Relaxed crystal structures

LaCo10Ga3 (Fmm2), relaxed in r2SCAN:
{"group": "Fmm2", "cell": {"a": 11.304, "b": 11.265, "c": 11.668}, "sites": [["La", "8b", 0.25, 0.25, 0], ["Co", "4a", 0, 0, 0.2485], ["Co", "4a", 0, 0, 0.7519], ["Co", "8c", 0, 0.1147, 0.9291], ["Co", "8c", 0, 0.1168, 0.5758], ["Co", "8c", 0, 0.1803, 0.1315], ["Co", "8d", 0.1065, 0, 0.0775], ["Co", "8d", 0.1105, 0, 0.4224], ["Co", "16e", 0.1204, 0.1799, 0.7478], ["Co", "16e", 0.181, 0.1182, 0.2473], ["Ga", "8c", 0, 0.1814, 0.3717], ["Ga", "8d", 0.1817, 0, 0.6221], ["Ga", "8d", 0.1806, 0, 0.8766]]}

MnCoGa (I4mm), relaxed in r2SCAN:
{"group": "I4mm", "cell": {"a": 3.045, "c": 8.286}, "sites": [["Mn", "2a", 0, 0, 0], ["Co", "2a", 0, 0, 0.3393], ["Ga", "2a", 0, 0, 0.6824]]}
